Relaxed structures from a DFT study of interstitial Cl at the Cd core of the 30° Shockley partial in CdTe (F-43m)

They can include metastable forms and reference structures, such as a clean host or a free molecule. Learned potentials proposed many of the starting structures, and made any amorphous part.

The defect in the dipole's cell (Cd288ClTe288, charge -1), relaxed in r2SCAN:
577
Lattice="24.8616 -22.7179 1.0841 23.4425 22.7179 -1.3517 0 0 18.5481" pbc="T T T"
Cd 33.185 11.865 -0.663
Te 30.525 10.873 -0.554
Cd 17.086 11.758 -0.558
Te 27.895 7.082 -0.47
Cd 22.488 7.999 -0.461
Cd 30.56 8.042 -0.543
Te 22.477 10.845 -0.491
Cd 25.154 11.801 -0.492
Te 17.12 14.617 -0.547
Te 25.171 14.641 -0.457
Cd 19.807 15.565 -0.466
Cd 27.849 15.612 -0.501
Te 19.872 18.414 -0.373
Te 27.894 18.446 -0.41
Cd 22.565 19.38 -0.356
Cd 25.522 0.466 -0.161
Cd 17.448 0.372 -0.063
Te 20.359 -4.255 0.126
Cd 23.018 -3.313 0.053
Cd 31.106 -3.304 0.083
Te 36.613 -4.163 0.175
Cd 36.599 -7.041 0.306
Cd 15.046 -3.252 0.347
Te 17.766 -8.047 0.351
Cd 12.419 -7.082 0.621
Te 9.739 -8.038 0.738
Te 12.401 -4.285 0.696
Cd 39.337 -3.377 0.652
Cd 7.133 -3.282 0.856
Te 47.582 -0.494 0.868
Cd 44.922 0.46 0.92
Te 7.232 -0.449 0.97
Cd 4.597 0.502 1.096
Te 39.792 -0.582 1.199
Te 4.872 3.335 1.336
Cd 7.594 4.256 1.342
Cd 39.947 4.385 1.384
Te 7.655 7.109 1.443
Te 39.941 7.194 1.429
Te 13.117 3.176 1.615
Cd 10.373 7.981 1.551
Cd 34.569 8.087 1.573
Te 34.538 10.91 1.632
Cd 13.067 11.796 1.63
Te 15.761 7.033 1.726
Cd 37.414 0.749 1.804
Te 37.284 3.556 1.819
Cd 15.775 4.166 1.775
Cd 32.002 4.243 1.798
Te 31.923 7.079 1.757
Cd 18.44 7.973 1.81
Cd 26.531 8.026 1.841
Te 18.442 10.83 1.769
Te 26.504 10.863 1.823
Cd 21.122 11.778 1.824
Cd 29.177 11.828 1.763
Te 29.181 14.659 1.808
Te 21.267 3.3 1.92
Te 29.345 3.29 1.93
Cd 23.934 4.238 1.944
Te 23.86 7.078 1.862
Te 21.151 14.626 1.851
Cd 23.834 15.585 1.863
Cd 26.576 19.405 1.916
Cd 13.593 0.303 1.985
Te 23.892 18.426 1.954
Cd 29.565 0.457 2.086
Te 18.873 -0.489 2.249
Te 26.901 -0.484 2.154
Te 34.921 -0.481 2.198
Cd 21.509 0.471 2.158
Te 24.39 -4.252 2.375
Te 32.504 -4.259 2.413
Cd 19.009 -3.313 2.45
Cd 27.06 -3.317 2.357
Te 21.697 -19.424 2.524
Cd 24.379 -18.449 2.45
Te 24.47 -15.61 2.537
Cd 27.156 -14.658 2.506
Te 27.18 -11.814 2.525
Cd 29.867 -10.881 2.536
Te 21.789 -8.025 2.544
Te 29.857 -8.032 2.487
Cd 24.461 -7.085 2.481
Cd 32.545 -7.112 2.535
Cd 35.186 -3.311 2.476
Cd 19.18 -14.614 2.637
Te 35.246 -11.868 2.616
Cd 21.828 -10.852 2.574
Te 37.941 -8.049 2.636
Te 16.373 -4.292 2.63
Te 19.154 -11.795 2.677
Cd 16.421 -7.103 2.676
Cd 13.772 -10.863 2.852
Te 13.755 -8.05 2.92
Cd 40.648 -7.186 2.869
Te 40.713 -4.332 2.962
Cd 43.413 -3.381 3.049
Cd 11.123 -3.281 3.039
Cd 8.411 -7.077 3.061
Te 8.438 -4.258 3.154
Te 11.186 -0.476 3.328
Te 43.729 -0.546 3.307
Cd 8.578 0.536 3.269
Te 3.265 -0.471 3.407
Cd 41.153 0.515 3.44
Cd 0.614 0.482 3.463
Te 8.949 3.345 3.667
Te 41.232 3.332 3.676
Cd 38.591 8.121 3.753
Cd 11.72 4.176 3.864
Te 11.701 7.044 3.893
Cd 35.839 4.504 4.039
Te 35.884 7.287 3.959
Cd 14.398 7.954 4.041
Te 14.406 10.828 3.964
Cd 33.186 11.86 3.951
Te 17.209 3.278 4.136
Te 19.814 7.067 4.142
Cd 30.559 8.046 4.063
Te 22.477 10.851 4.144
Te 30.524 10.876 4.072
Cd 17.094 11.748 4.092
Cd 25.154 11.805 4.141
Te 17.132 14.605 4.107
Cd 27.85 15.615 4.131
Te 33.292 3.326 4.18
Cd 19.877 4.22 4.226
Cd 27.97 4.251 4.226
Te 27.894 7.086 4.156
Cd 22.49 8.007 4.174
Te 25.172 14.644 4.177
Cd 19.821 15.547 4.182
Te 27.896 18.448 4.221
Te 25.31 3.301 4.27
Te 19.889 18.394 4.281
Cd 22.58 19.366 4.29
Cd 33.471 0.503 4.418
Te 14.9 -0.51 4.494
Te 22.879 -0.479 4.48
Te 30.855 -0.502 4.467
Cd 25.532 0.471 4.452
Cd 17.519 0.467 4.567
Cd 28.403 -18.442 4.741
Te 28.429 -4.257 4.688
Cd 23.029 -3.308 4.688
Cd 31.113 -3.335 4.711
Te 25.705 -19.4 4.764
Te 28.491 -15.597 4.822
Cd 31.192 -14.669 4.85
Cd 25.84 -10.868 4.844
Te 25.814 -8.029 4.803
Cd 28.493 -7.099 4.797
Te 20.374 -4.259 4.767
Te 36.632 -4.209 4.821
Cd 20.463 -18.43 4.874
Te 20.484 -15.6 4.95
Cd 23.161 -14.644 4.865
Te 23.161 -11.81 4.89
Te 31.217 -11.816 4.858
Cd 33.917 -10.909 4.935
Te 33.92 -8.042 4.865
Cd 20.438 -7.084 4.867
Cd 36.606 -7.088 4.944
Cd 15.027 -3.287 4.946
Cd 17.806 -10.858 5.004
Te 17.776 -8.04 4.991
Te 15.126 -11.78 5.166
Cd 12.419 -7.09 5.253
Cd 39.34 -3.388 5.261
Te 9.738 -8.038 5.367
Te 12.394 -4.284 5.353
Cd 7.136 -3.282 5.482
Te 47.645 -0.511 5.538
Te 39.611 -0.513 5.642
Te 7.249 -0.449 5.594
Cd 45.014 0.472 5.638
Cd 4.611 0.504 5.73
Cd 12.492 0.3 5.826
Te 4.881 3.337 5.97
Cd 7.61 4.25 5.999
Cd 39.97 4.38 5.99
Te 7.662 7.105 6.087
Te 39.929 7.184 6.063
Cd 37.23 0.776 6.172
Te 13.034 3.166 6.182
Cd 10.383 7.963 6.233
Te 37.265 3.527 6.294
Cd 34.512 8.175 6.279
Te 34.523 10.98 6.289
Cd 13.067 11.794 6.271
Cd 15.746 4.07 6.434
Te 15.74 6.968 6.366
Te 31.886 7.128 6.405
Te 18.439 10.803 6.414
Cd 29.175 11.83 6.391
Te 29.177 14.66 6.441
Cd 31.919 4.303 6.459
Te 23.86 7.081 6.495
Cd 18.411 7.94 6.456
Cd 26.529 8.031 6.468
Te 26.503 10.867 6.456
Cd 21.119 11.757 6.468
Te 21.158 14.607 6.499
Cd 23.84 15.572 6.508
Te 21.268 3.3 6.559
Te 29.292 3.301 6.572
Cd 23.932 4.242 6.574
Te 23.903 18.414 6.601
Cd 26.589 19.394 6.558
Te 26.854 -0.49 6.796
Te 34.864 -0.504 6.755
Cd 21.51 0.469 6.777
Cd 29.499 0.475 6.76
Te 18.875 -0.481 6.877
Te 24.385 -4.255 7.015
Cd 27.056 -3.322 6.996
Cd 24.42 -18.44 7.103
Cd 27.166 -14.651 7.144
Te 29.858 -8.028 7.122
Cd 24.458 -7.089 7.12
Te 32.501 -4.254 7.055
Cd 35.197 -3.363 7.1
Cd 18.993 -3.309 7.068
Te 21.742 -19.415 7.19
Te 24.481 -15.603 7.178
Te 27.183 -11.809 7.162
Cd 21.826 -10.856 7.214
Cd 29.87 -10.877 7.172
Te 21.787 -8.028 7.187
Cd 32.547 -7.113 7.17
Cd 19.176 -14.621 7.275
Te 35.249 -11.879 7.264
Te 19.151 -11.801 7.316
Te 37.948 -8.053 7.282
Cd 16.423 -7.08 7.306
Te 16.358 -4.275 7.261
Cd 13.775 -10.843 7.493
Cd 40.646 -7.156 7.498
Te 13.758 -8.032 7.56
Te 40.704 -4.292 7.587
Cd 8.406 -7.075 7.691
Cd 43.417 -3.367 7.679
Cd 11.085 -3.219 7.67
Te 8.424 -4.258 7.79
Te 43.601 -0.518 7.905
Cd 8.645 0.427 7.91
Cd 40.982 0.509 7.966
Te 3.298 -0.481 8.05
Cd 0.657 0.482 8.13
Te 11.235 -0.486 8.157
Te 8.93 3.282 8.316
Te 41.196 3.318 8.295
Cd 38.583 8.118 8.392
Cd 11.703 4.032 8.522
Te 11.711 6.949 8.544
Cd 35.837 4.431 8.588
Te 35.889 7.23 8.567
Te 14.405 10.811 8.596
Cd 33.163 11.906 8.608
Cd 14.382 7.937 8.664
Cd 30.523 8.076 8.717
Te 30.51 10.902 8.715
Cd 17.088 11.755 8.721
Te 17.125 14.616 8.733
Te 17.202 3.229 8.784
Te 33.262 3.339 8.79
Te 19.817 7.052 8.778
Te 27.87 7.098 8.798
Cd 22.493 7.995 8.816
Te 22.482 10.841 8.788
Cd 25.16 11.796 8.784
Te 25.177 14.636 8.822
Cd 19.816 15.553 8.813
Cd 27.856 15.607 8.775
Te 25.282 3.301 8.91
Cd 19.857 4.2 8.862
Cd 27.93 4.267 8.873
Te 19.884 18.403 8.911
Te 27.9 18.441 8.869
Cd 22.578 19.371 8.922
Te 14.866 -0.555 8.965
Cd 33.464 0.53 9.022
Te 22.835 -0.488 9.12
Te 30.852 -0.501 9.088
Cd 25.476 0.471 9.085
Cd 17.451 0.374 9.212
Te 28.426 -4.26 9.326
Cd 23.013 -3.317 9.324
Te 25.728 -19.401 9.417
Cd 28.422 -18.441 9.381
Te 25.813 -8.033 9.44
Cd 28.493 -7.103 9.436
Te 20.353 -4.256 9.398
Cd 31.105 -3.336 9.359
Cd 20.437 -18.437 9.51
Te 28.493 -15.596 9.461
Cd 23.155 -14.652 9.502
Cd 31.188 -14.662 9.484
Te 23.159 -11.817 9.528
Te 31.216 -11.81 9.495
Cd 25.838 -10.872 9.482
Te 33.917 -8.032 9.503
Cd 20.427 -7.08 9.504
Te 36.625 -4.208 9.462
Te 20.474 -15.607 9.587
Cd 17.8 -10.858 9.639
Cd 33.914 -10.896 9.565
Te 17.765 -8.039 9.624
Cd 36.605 -7.089 9.584
Cd 15.047 -3.246 9.621
Te 15.12 -11.785 9.8
Cd 12.421 -7.071 9.896
Cd 39.331 -3.377 9.903
Te 9.733 -8.003 10.01
Te 12.402 -4.275 9.969
Cd 7.139 -3.286 10.133
Te 47.594 -0.501 10.155
Cd 44.944 0.466 10.232
Te 7.243 -0.452 10.25
Te 39.585 -0.506 10.262
Cd 4.61 0.5 10.386
Te 4.876 3.334 10.619
Cd 7.598 4.254 10.619
Cd 39.954 4.372 10.625
Te 7.657 7.107 10.717
Te 39.922 7.177 10.697
Cd 37.208 0.779 10.832
Cd 10.375 7.978 10.824
Te 13.119 3.177 10.889
Te 37.242 3.531 10.872
Cd 34.509 8.175 10.872
Te 34.521 10.98 10.911
Cd 13.073 11.779 10.905
Te 15.763 7.034 11.002
Te 31.879 7.14 11.03
Te 18.444 10.831 11.047
Cd 15.778 4.166 11.052
Cd 31.892 4.32 11.088
Te 23.861 7.075 11.144
Cd 18.443 7.973 11.088
Cd 26.531 8.025 11.132
Te 26.506 10.862 11.105
Cd 21.126 11.776 11.103
Cd 29.177 11.83 11.052
Te 21.154 14.625 11.135
Te 29.183 14.661 11.09
Cd 23.838 15.581 11.142
Te 21.267 3.297 11.201
Te 29.272 3.305 11.196
Cd 23.933 4.235 11.234
Te 23.894 18.423 11.237
Cd 26.58 19.4 11.194
Te 34.833 -0.515 11.331
Cd 13.6 0.305 11.266
Cd 29.429 0.477 11.348
Te 26.803 -0.503 11.414
Cd 21.51 0.469 11.441
Te 18.873 -0.488 11.527
Te 24.374 -4.264 11.648
Cd 27.045 -3.331 11.634
Cd 24.406 -18.445 11.739
Te 32.493 -4.26 11.697
Cd 35.188 -3.372 11.75
Cd 19.01 -3.312 11.725
Te 21.725 -19.423 11.818
Te 24.474 -15.608 11.816
Cd 27.16 -14.657 11.783
Te 27.179 -11.814 11.801
Cd 21.82 -10.862 11.849
Cd 29.867 -10.883 11.812
Te 21.78 -8.034 11.818
Te 29.854 -8.034 11.762
Cd 24.451 -7.096 11.755
Cd 32.543 -7.12 11.817
Cd 19.168 -14.624 11.914
Te 35.247 -11.871 11.888
Te 37.952 -8.068 11.912
Te 16.372 -4.287 11.905
Te 19.144 -11.804 11.95
Cd 16.424 -7.097 11.953
Cd 13.774 -10.849 12.134
Cd 40.644 -7.154 12.132
Te 13.756 -8.037 12.196
Te 40.699 -4.292 12.219
Cd 43.411 -3.367 12.314
Cd 11.126 -3.28 12.318
Cd 8.412 -7.075 12.351
Te 8.442 -4.256 12.436
Te 43.593 -0.521 12.533
Cd 8.584 0.535 12.549
Te 11.192 -0.475 12.608
Cd 40.97 0.487 12.611
Te 3.262 -0.475 12.688
Cd 0.61 0.478 12.756
Te 8.952 3.345 12.944
Te 41.188 3.305 12.917
Cd 38.586 8.112 13.036
Cd 11.722 4.177 13.139
Cd 35.8 4.509 13.141
Te 11.703 7.045 13.167
Te 35.872 7.29 13.18
Te 14.407 10.83 13.244
Cd 14.4 7.955 13.317
Cd 33.187 11.86 13.268
Te 17.212 3.278 13.414
Te 33.243 3.359 13.391
Te 19.817 7.066 13.42
Te 27.894 7.081 13.447
Cd 30.555 8.052 13.383
Te 22.48 10.849 13.424
Te 30.523 10.881 13.363
Cd 17.09 11.767 13.361
Cd 25.157 11.803 13.424
Te 17.122 14.626 13.372
Cd 27.852 15.613 13.414
Cd 33.29 0.547 13.492
Cd 19.881 4.219 13.509
Cd 27.972 4.246 13.547
Cd 22.494 8.004 13.458
Te 25.173 14.642 13.457
Cd 19.812 15.566 13.453
Te 27.898 18.446 13.501
Te 25.312 3.296 13.561
Te 19.869 18.415 13.556
Cd 22.564 19.376 13.56
Te 30.723 -0.523 13.682
Te 14.906 -0.508 13.776
Te 22.876 -0.482 13.768
Cd 17.526 0.468 13.849
Cd 25.53 0.467 13.763
Cd 28.403 -18.445 14.024
Te 20.37 -4.263 14.042
Te 28.411 -4.271 13.962
Cd 23.025 -3.312 13.965
Cd 31.095 -3.341 14
Te 25.707 -19.405 14.058
Cd 20.422 -18.445 14.142
Te 28.489 -15.601 14.099
Cd 23.142 -14.655 14.138
Cd 31.19 -14.675 14.124
Te 31.214 -11.822 14.133
Cd 25.829 -10.878 14.118
Te 33.917 -8.053 14.14
Te 25.802 -8.04 14.077
Cd 20.435 -7.088 14.143
Cd 28.48 -7.11 14.072
Te 36.644 -4.238 14.079
Te 20.465 -15.613 14.224
Te 23.15 -11.82 14.165
Cd 33.916 -10.919 14.207
Cd 36.607 -7.11 14.215
Cd 15.03 -3.286 14.224
Cd 17.802 -10.863 14.28
Te 17.773 -8.046 14.265
Te 15.123 -11.789 14.438
Cd 12.421 -7.09 14.535
Cd 39.337 -3.341 14.535
Te 12.397 -4.284 14.631
Te 9.74 -8.038 14.657
Cd 7.138 -3.284 14.763
Te 47.565 -0.496 14.795
Te 7.249 -0.45 14.871
Te 39.542 -0.493 14.878
Cd 44.909 0.463 14.881
Cd 4.611 0.502 15.008
Cd 12.497 0.3 15.107
Te 4.883 3.334 15.249
Cd 39.884 4.34 15.23
Cd 37.046 0.696 15.303
Te 37.192 3.513 15.341
Cd 7.61 4.25 15.275
Te 39.918 7.157 15.335
Te 7.661 7.104 15.363
Te 13.035 3.167 15.458
Cd 10.383 7.962 15.507
Cd 13.064 11.8 15.55
Te 15.739 6.97 15.643
Cd 34.568 8.091 15.59
Te 34.54 10.913 15.571
Te 34.625 -0.638 15.701
Cd 15.745 4.073 15.709
Te 31.915 7.094 15.688
Cd 18.409 7.948 15.727
Te 18.435 10.811 15.681
Te 26.506 10.862 15.738
Cd 21.114 11.767 15.739
Cd 29.177 11.825 15.687
Te 29.178 14.655 15.724
Te 21.277 3.298 15.841
Cd 31.988 4.263 15.791
Te 23.866 7.077 15.777
Cd 26.537 8.025 15.763
Te 21.15 14.617 15.767
Cd 23.831 15.581 15.778
Cd 26.579 19.399 15.829
Te 29.34 3.283 15.86
Cd 23.942 4.237 15.869
Te 23.892 18.423 15.869
Te 26.89 -0.486 16.089
Cd 21.52 0.467 16.071
Cd 29.56 0.451 16.097
Te 18.884 -0.483 16.159
Te 24.385 -4.257 16.291
Te 32.465 -4.299 16.33
Cd 35.159 -3.396 16.329
Cd 18.994 -3.312 16.346
Cd 27.054 -3.319 16.275
Cd 24.375 -18.451 16.378
Cd 27.149 -14.664 16.418
Te 27.17 -11.822 16.437
Cd 29.857 -10.896 16.447
Te 29.838 -8.051 16.396
Cd 24.455 -7.091 16.396
Cd 32.526 -7.147 16.447
Te 21.691 -19.423 16.464
Te 24.463 -15.613 16.451
Te 35.248 -11.88 16.538
Cd 21.818 -10.862 16.49
Te 21.784 -8.033 16.462
Te 16.36 -4.282 16.536
Cd 19.155 -14.633 16.553
Te 19.145 -11.811 16.59
Te 37.942 -8.047 16.564
Cd 16.421 -7.088 16.583
Cd 13.773 -10.859 16.773
Te 13.758 -8.047 16.835
Cd 40.638 -7.14 16.769
Te 40.689 -4.28 16.86
Cd 11.085 -3.221 16.947
Cd 8.407 -7.08 16.981
Cd 43.394 -3.328 16.955
Te 8.425 -4.263 17.07
Te 43.512 -0.485 17.169
Cd 8.645 0.428 17.185
Te 3.27 -0.476 17.313
Cd 40.818 0.474 17.303
Te 11.234 -0.488 17.435
Cd 0.62 0.479 17.374
Te 8.931 3.282 17.591
Te 41.1 3.303 17.565
Cd 38.561 8.088 17.667
Cd 11.703 4.035 17.797
Te 11.709 6.951 17.819
Te 35.93 7.066 17.846
Cl 36.966 0.951 17.854
Cd 36.038 4.184 17.877
Cd 14.379 7.942 17.939
Te 14.401 10.817 17.873
Te 19.813 7.055 18.049
Te 17.2 3.227 18.057
Te 33.375 3.255 18.062
Cd 19.852 4.203 18.134
Te 14.864 -0.561 18.236
Cd 33.766 0.429 18.212
Te 25.318 3.297 18.193
Cd 27.98 4.246 18.163
Te 22.871 -0.482 18.405
Te 31.009 -0.475 18.379
Te 28.433 -4.256 18.6
Te 25.709 -19.404 18.681
Cd 28.405 -18.444 18.65
Te 28.487 -15.599 18.732
Te 25.814 -8.034 18.715
Cd 28.493 -7.098 18.711
Cd 20.344 -18.464 18.779
Cd 23.136 -14.662 18.775
Cd 31.184 -14.664 18.757
Te 23.154 -11.824 18.802
Te 31.216 -11.813 18.769
Cd 25.831 -10.874 18.756
Cd 33.915 -10.894 18.84
Te 33.922 -8.032 18.776
Cd 20.426 -7.081 18.779
Te 20.459 -15.626 18.859
Cd 17.796 -10.868 18.914
Te 15.121 -11.81 19.074
